Relaxed structures from a DFT study of the reaction O-H* + (O)2SiH(NMe2)* → (O)3SiH* + HNMe2 (later ligand exchange; following O-H* + SiH(NMe2)3 → O-SiH(NMe2)2* + HNMe2 and then O-H* + O-SiH(NMe2)2* → (O)2SiH(NMe2)* + HNMe2; the grafted Si is bonded to two O of the surface) on amorphous SiO2 with 4.1 OH per nm²

They can include metastable forms and reference structures, such as a clean host or a free molecule. Learned potentials proposed many of the starting structures, and made any amorphous part.

A slab (C2H17NO60Si30), relaxed in r2SCAN+rVV10 with the first 34 atoms held:
110
Lattice="12.0481 0 0 -0.1842 12.0409 0 0 0 27.5" pbc="T T F"
H 6.495 8.504 6
H 1.397 2.37 6.221
H 5.891 4.253 6.189
H 11.44 11.547 6.236
O 0.269 11.59 6.618
O 0.771 2.226 6.933
O 8.161 3.645 7.092
H 10.634 4.226 7.212
Si 6.606 3.958 7.436
Si 6.571 8.685 7.449
Si 0.771 0.764 7.654
O 7.192 10.182 7.744
H 2.94 4.14 7.884
Si 9.444 3.98 8.027
O 5.941 2.668 8.148
O 7.549 7.546 8.092
O 5.076 8.57 8.086
O 2.237 0.405 8.21
O 6.488 5.182 8.481
O 9.145 0.083 8.704
O 11.695 0.874 8.784
O 9.067 5.368 8.81
O 3.884 10.753 8.875
O 9.703 2.679 8.951
Si 7.654 6.183 8.968
Si 7.948 10.878 9
Si 3.326 0.06 9.346
Si 10.2 1.178 9.301
Si 4.285 9.267 9.312
O 8.806 9.659 9.647
O 2.968 8.441 9.835
O 6.863 11.426 10.101
O 5.329 9.28 10.562
O 2.308 11.819 10.685
Si 3.012 4.298 9.333
O 3.008 5.894 9.466
O 4.472 1.164 9.66
Si 5.365 2.515 9.669
O 4.383 3.747 9.988
O 1.804 3.603 10.164
O 7.314 6.418 10.534
Si 2.85 7.023 10.58
O 6.53 2.62 10.81
O 10.347 1.09 10.902
Si 9.206 9.469 11.21
O 1.413 6.792 11.298
O 10.695 9.987 11.481
O 11.729 3.268 11.562
O 4.138 7.032 11.58
Si 1.298 3.317 11.679
O 9.002 7.955 11.703
Si 7.113 11.484 11.704
O 9.046 3.175 11.778
Si 10.454 2.352 11.921
Si 4.962 8.404 11.913
O 7.961 0.857 12.05
Si 7.612 2.432 12.006
Si 7.655 7.084 11.958
Si 2.015 0.289 12.141
O 8.191 10.359 12.1
O 1.959 1.923 12.217
O 0.334 11.798 12.367
O 6.41 7.997 12.495
O 1.68 4.578 12.659
O 5.875 11.302 12.727
Si 1.177 6.13 12.768
O 3.969 9.262 12.85
Si 11.438 10.573 12.791
O 7.943 6.041 13.156
O 0.267 9.326 13.325
O 2.774 11.633 13.265
O 10.715 1.809 13.411
O 11.711 6.17 13.367
O 7.139 2.763 13.521
O 1.967 7.18 13.739
O 10.357 11.201 13.848
Si 3.378 10.288 13.956
Si 1.185 8.479 14.365
Si 5.97 11.255 14.377
Si 10.315 0.659 14.475
H 8.018 10.342 14.474
Si 8.289 6.457 14.698
O 9.691 7.297 14.667
Si 11.178 6.69 14.833
O 6.254 0.71 14.943
O 8.773 0.967 14.855
Si 7.393 1.846 14.863
O 2.293 9.519 14.888
O 7.141 10.232 14.862
O 4.584 10.676 14.94
H 7.015 8.243 15.216
O 7.132 7.302 15.419
O 0.136 7.831 15.42
O 8.555 5.101 15.556
O 11.282 0.684 15.769
H 10.088 3.131 15.948
O 11.121 5.458 15.875
H 7.359 3.731 15.996
O 7.269 2.782 16.163
H 11.265 1.463 16.329
Si 9.88 4.519 16.375
N 9.749 4.551 18.05
H 9.237 2.52 18.209
H 10.209 6.599 18.18
C 9.247 3.425 18.818
C 9.782 5.801 18.791
H 8.779 6.111 19.109
H 8.221 3.597 19.166
H 9.882 3.251 19.693
H 10.407 5.696 19.684

A slab (H10O60Si30), relaxed in r2SCAN+rVV10 with the first 34 atoms held:
100
Lattice="12.0481 0 0 -0.1842 12.0409 0 0 0 27.5" pbc="T T F"
H 6.495 8.504 6
H 1.397 2.37 6.221
H 5.891 4.253 6.189
H 11.44 11.547 6.236
O 0.269 11.59 6.618
O 0.771 2.226 6.933
O 8.161 3.645 7.092
H 10.634 4.226 7.212
Si 6.606 3.958 7.436
Si 6.571 8.685 7.449
Si 0.771 0.764 7.654
O 7.192 10.182 7.744
H 2.94 4.14 7.884
Si 9.444 3.98 8.027
O 5.941 2.668 8.148
O 7.549 7.546 8.092
O 5.076 8.57 8.086
O 2.237 0.405 8.21
O 6.488 5.182 8.481
O 9.145 0.083 8.704
O 11.695 0.874 8.784
O 9.067 5.368 8.81
O 3.884 10.753 8.875
O 9.703 2.679 8.951
Si 7.654 6.183 8.968
Si 7.948 10.878 9
Si 3.326 0.06 9.346
Si 10.2 1.178 9.301
Si 4.285 9.267 9.312
O 8.806 9.659 9.647
O 2.968 8.441 9.835
O 6.863 11.426 10.101
O 5.329 9.28 10.562
O 2.308 11.819 10.685
Si 3.028 4.292 9.332
O 3.019 5.885 9.499
O 4.473 1.167 9.667
Si 5.37 2.518 9.664
O 4.402 3.756 9.988
O 1.843 3.536 10.142
O 7.305 6.383 10.539
Si 2.84 7.03 10.595
O 6.557 2.662 10.774
O 10.409 1.091 10.892
Si 9.175 9.459 11.221
O 1.395 6.777 11.291
O 11.763 3.292 11.527
O 10.687 9.892 11.519
O 4.097 7.082 11.629
O 9.118 3.216 11.729
Si 1.326 3.275 11.656
O 8.973 7.939 11.689
Si 7.135 11.543 11.715
O 8.068 0.905 11.889
Si 10.505 2.363 11.889
Si 7.682 2.463 11.916
Si 4.962 8.435 11.934
Si 7.629 7.076 11.954
Si 1.984 0.234 12.14
O 8.166 10.372 12.106
O 1.91 1.865 12.235
O 0.33 11.669 12.313
O 6.413 8.024 12.459
O 1.737 4.531 12.621
Si 1.17 6.058 12.737
Si 11.482 10.437 12.808
O 5.942 11.581 12.827
O 4.09 9.331 12.949
O 7.865 6.103 13.219
O 11.683 6.032 13.283
O 2.692 11.574 13.293
O 10.788 1.794 13.373
O 7.237 2.759 13.444
O 0.266 9.188 13.403
O 1.975 7.061 13.739
O 10.487 11.108 13.905
Si 3.375 10.297 14.033
Si 10.427 0.594 14.396
Si 1.177 8.308 14.43
Si 5.945 11.569 14.491
O 8.822 0.711 14.595
O 9.67 7.297 14.647
Si 11.041 6.448 14.737
Si 8.129 6.735 14.718
Si 7.741 1.927 14.756
O 2.318 9.386 14.908
H 7.969 10.826 14.944
H 7.086 8.771 15.029
O 7.063 10.5 15.011
O 4.522 10.965 14.967
O 6.424 1.014 15.133
O 7.086 7.818 15.229
O 0.112 7.487 15.4
O 10.603 5.028 15.481
O 8.545 2.988 15.696
O 11.285 0.77 15.752
O 8.051 5.521 15.784
H 11.504 1.657 16.044
Si 9.187 4.438 16.149
H 9.446 4.3 17.583

A slab (H10O60Si30), relaxed in r2SCAN+rVV10 with the first 34 atoms held:
100
Lattice="12.0481 0 0 -0.1842 12.0409 0 0 0 27.5" pbc="T T F"
H 6.495 8.504 6
H 1.397 2.37 6.221
H 5.891 4.253 6.189
H 11.44 11.547 6.236
O 0.269 11.59 6.618
O 0.771 2.226 6.933
O 8.161 3.645 7.092
H 10.634 4.226 7.212
Si 6.606 3.958 7.436
Si 6.571 8.685 7.449
Si 0.771 0.764 7.654
O 7.192 10.182 7.744
H 2.94 4.14 7.884
Si 9.444 3.98 8.027
O 5.941 2.668 8.148
O 7.549 7.546 8.092
O 5.076 8.57 8.086
O 2.237 0.405 8.21
O 6.488 5.182 8.481
O 9.145 0.083 8.704
O 11.695 0.874 8.784
O 9.067 5.368 8.81
O 3.884 10.753 8.875
O 9.703 2.679 8.951
Si 7.654 6.183 8.968
Si 7.948 10.878 9
Si 3.326 0.06 9.346
Si 10.2 1.178 9.301
Si 4.285 9.267 9.312
O 8.806 9.659 9.647
O 2.968 8.441 9.835
O 6.863 11.426 10.101
O 5.329 9.28 10.562
O 2.308 11.819 10.685
Si 3.027 4.291 9.332
O 3.02 5.884 9.498
O 4.474 1.166 9.668
Si 5.369 2.518 9.663
O 4.4 3.754 9.988
O 1.84 3.537 10.141
O 7.307 6.384 10.539
Si 2.841 7.029 10.593
O 6.559 2.665 10.769
O 10.409 1.092 10.892
Si 9.171 9.46 11.223
O 1.396 6.78 11.288
O 11.763 3.291 11.53
O 10.68 9.9 11.524
O 4.099 7.081 11.627
O 9.119 3.214 11.738
Si 1.326 3.276 11.656
O 8.973 7.941 11.692
Si 7.133 11.545 11.713
O 8.068 0.905 11.882
Si 10.506 2.361 11.893
Si 7.681 2.463 11.915
Si 4.963 8.433 11.933
Si 7.63 7.074 11.957
Si 1.984 0.237 12.139
O 8.162 10.373 12.109
O 1.915 1.866 12.232
O 0.329 11.674 12.311
O 6.413 8.023 12.462
O 1.739 4.534 12.618
Si 1.171 6.059 12.733
Si 11.483 10.442 12.809
O 5.937 11.586 12.824
O 4.089 9.328 12.948
O 7.868 6.1 13.22
O 11.684 6.044 13.276
O 2.688 11.572 13.293
O 10.793 1.788 13.374
O 7.223 2.751 13.438
O 0.271 9.192 13.399
O 1.979 7.061 13.735
O 10.504 11.11 13.926
Si 3.374 10.296 14.031
Si 10.42 0.605 14.401
Si 1.178 8.307 14.423
Si 5.941 11.567 14.487
O 8.811 0.704 14.576
O 9.67 7.301 14.646
Si 11.041 6.448 14.733
Si 8.134 6.724 14.724
Si 7.733 1.924 14.752
O 2.314 9.389 14.909
H 7.964 10.798 14.871
H 7.075 8.752 15.025
O 7.058 10.49 14.996
O 4.519 10.962 14.968
O 6.419 1.009 15.136
O 7.087 7.802 15.24
O 0.111 7.496 15.395
O 10.61 5.03 15.468
O 8.534 2.983 15.688
O 11.247 0.929 15.751
O 8.069 5.511 15.788
Si 9.207 4.419 16.143
H 11.394 0.227 16.386
H 9.469 4.278 17.574

A slab (H10O60Si30), relaxed in r2SCAN+rVV10 with the first 34 atoms held:
100
Lattice="12.0481 0 0 -0.1842 12.0409 0 0 0 27.5" pbc="T T F"
H 6.495 8.504 6
H 1.397 2.37 6.221
H 5.891 4.253 6.189
H 11.44 11.547 6.236
O 0.269 11.59 6.618
O 0.771 2.226 6.933
O 8.161 3.645 7.092
H 10.634 4.226 7.212
Si 6.606 3.958 7.436
Si 6.571 8.685 7.449
Si 0.771 0.764 7.654
O 7.192 10.182 7.744
H 2.94 4.14 7.884
Si 9.444 3.98 8.027
O 5.941 2.668 8.148
O 7.549 7.546 8.092
O 5.076 8.57 8.086
O 2.237 0.405 8.21
O 6.488 5.182 8.481
O 9.145 0.083 8.704
O 11.695 0.874 8.784
O 9.067 5.368 8.81
O 3.884 10.753 8.875
O 9.703 2.679 8.951
Si 7.654 6.183 8.968
Si 7.948 10.878 9
Si 3.326 0.06 9.346
Si 10.2 1.178 9.301
Si 4.285 9.267 9.312
O 8.806 9.659 9.647
O 2.968 8.441 9.835
O 6.863 11.426 10.101
O 5.329 9.28 10.562
O 2.308 11.819 10.685
Si 3.028 4.292 9.332
O 3.021 5.885 9.499
O 4.473 1.167 9.667
Si 5.37 2.517 9.664
O 4.401 3.755 9.988
O 1.842 3.538 10.142
O 7.305 6.383 10.538
Si 2.841 7.03 10.594
O 6.557 2.663 10.774
O 10.409 1.091 10.892
Si 9.175 9.459 11.221
O 1.396 6.776 11.29
O 11.763 3.29 11.529
O 10.687 9.891 11.518
O 4.097 7.083 11.63
O 9.118 3.216 11.729
Si 1.326 3.275 11.656
O 8.973 7.939 11.69
Si 7.135 11.543 11.715
O 8.068 0.905 11.889
Si 10.505 2.362 11.89
Si 7.683 2.464 11.916
Si 4.962 8.436 11.934
Si 7.629 7.076 11.954
Si 1.984 0.234 12.14
O 8.167 10.372 12.106
O 1.911 1.865 12.235
O 0.33 11.671 12.311
O 6.413 8.025 12.46
O 1.737 4.531 12.622
Si 1.17 6.058 12.737
Si 11.483 10.437 12.807
O 5.942 11.581 12.828
O 4.091 9.331 12.949
O 7.865 6.102 13.218
O 11.683 6.034 13.283
O 2.69 11.573 13.293
O 10.786 1.793 13.374
O 7.238 2.76 13.444
O 0.268 9.188 13.402
O 1.975 7.061 13.738
O 10.488 11.107 13.904
Si 3.375 10.297 14.033
Si 10.425 0.592 14.396
Si 1.177 8.309 14.429
Si 5.944 11.57 14.491
O 8.82 0.71 14.596
O 9.669 7.297 14.647
Si 11.041 6.449 14.737
Si 8.128 6.735 14.717
Si 7.741 1.927 14.756
O 2.318 9.386 14.908
H 7.085 8.77 15.029
O 7.061 10.501 15.013
H 7.966 10.83 14.952
O 4.521 10.967 14.967
O 6.423 1.016 15.133
O 7.086 7.817 15.23
O 0.111 7.49 15.398
O 10.603 5.029 15.481
O 8.549 2.987 15.696
O 11.284 0.76 15.753
O 8.051 5.52 15.783
H 11.457 1.643 16.084
Si 9.188 4.438 16.149
H 9.447 4.3 17.582

A slab (H10O60Si30), relaxed in r2SCAN+rVV10 with the first 34 atoms held:
100
Lattice="12.0481 0 0 -0.1842 12.0409 0 0 0 27.5" pbc="T T F"
H 6.495 8.504 6
H 1.397 2.37 6.221
H 5.891 4.253 6.189
H 11.44 11.547 6.236
O 0.269 11.59 6.618
O 0.771 2.226 6.933
O 8.161 3.645 7.092
H 10.634 4.226 7.212
Si 6.606 3.958 7.436
Si 6.571 8.685 7.449
Si 0.771 0.764 7.654
O 7.192 10.182 7.744
H 2.94 4.14 7.884
Si 9.444 3.98 8.027
O 5.941 2.668 8.148
O 7.549 7.546 8.092
O 5.076 8.57 8.086
O 2.237 0.405 8.21
O 6.488 5.182 8.481
O 9.145 0.083 8.704
O 11.695 0.874 8.784
O 9.067 5.368 8.81
O 3.884 10.753 8.875
O 9.703 2.679 8.951
Si 7.654 6.183 8.968
Si 7.948 10.878 9
Si 3.326 0.06 9.346
Si 10.2 1.178 9.301
Si 4.285 9.267 9.312
O 8.806 9.659 9.647
O 2.968 8.441 9.835
O 6.863 11.426 10.101
O 5.329 9.28 10.562
O 2.308 11.819 10.685
Si 3.017 4.291 9.337
O 2.997 5.883 9.517
O 4.472 1.167 9.666
Si 5.368 2.518 9.669
O 4.396 3.756 9.985
O 1.83 3.536 10.149
O 7.293 6.409 10.531
Si 2.84 7.034 10.609
O 6.534 2.649 10.809
O 10.417 1.076 10.888
Si 9.2 9.464 11.212
O 1.408 6.792 11.338
O 10.717 9.886 11.501
O 11.756 3.282 11.561
O 4.112 7.084 11.629
O 9.106 3.183 11.698
Si 1.323 3.276 11.668
O 8.992 7.945 11.67
Si 7.143 11.524 11.716
O 8.072 0.884 11.89
Si 10.498 2.341 11.893
Si 7.678 2.437 11.937
Si 7.631 7.114 11.936
Si 4.963 8.443 11.935
Si 1.998 0.239 12.144
O 8.197 10.372 12.105
O 1.917 1.866 12.237
O 0.35 11.661 12.328
O 6.424 8.067 12.463
O 1.747 4.53 12.63
Si 1.195 6.058 12.782
Si 11.519 10.407 12.796
O 5.961 11.547 12.84
O 4.076 9.33 12.943
O 7.866 6.152 13.194
O 2.717 11.591 13.297
O 10.766 1.742 13.367
O 11.726 6.036 13.37
O 0.314 9.159 13.374
O 7.283 2.696 13.491
H 9.464 4.131 13.806
O 2.015 7.053 13.785
O 10.529 11.048 13.919
Si 3.384 10.305 14.033
Si 10.445 0.541 14.394
Si 1.212 8.314 14.443
Si 5.966 11.517 14.503
O 8.838 0.61 14.606
Si 8.156 6.727 14.711
O 9.704 7.283 14.665
Si 7.777 1.84 14.803
Si 11.098 6.469 14.833
O 2.326 9.413 14.922
H 7.981 10.734 14.891
O 7.072 10.428 15.009
O 4.537 10.938 14.979
H 7.082 8.718 15.117
O 6.452 0.948 15.172
Si 9.27 4.307 15.24
O 7.113 7.762 15.307
O 0.15 7.549 15.451
O 8.129 5.393 15.627
O 11.307 0.888 15.714
O 10.706 5.08 15.656
O 8.599 2.883 15.772
H 11.437 0.218 16.386
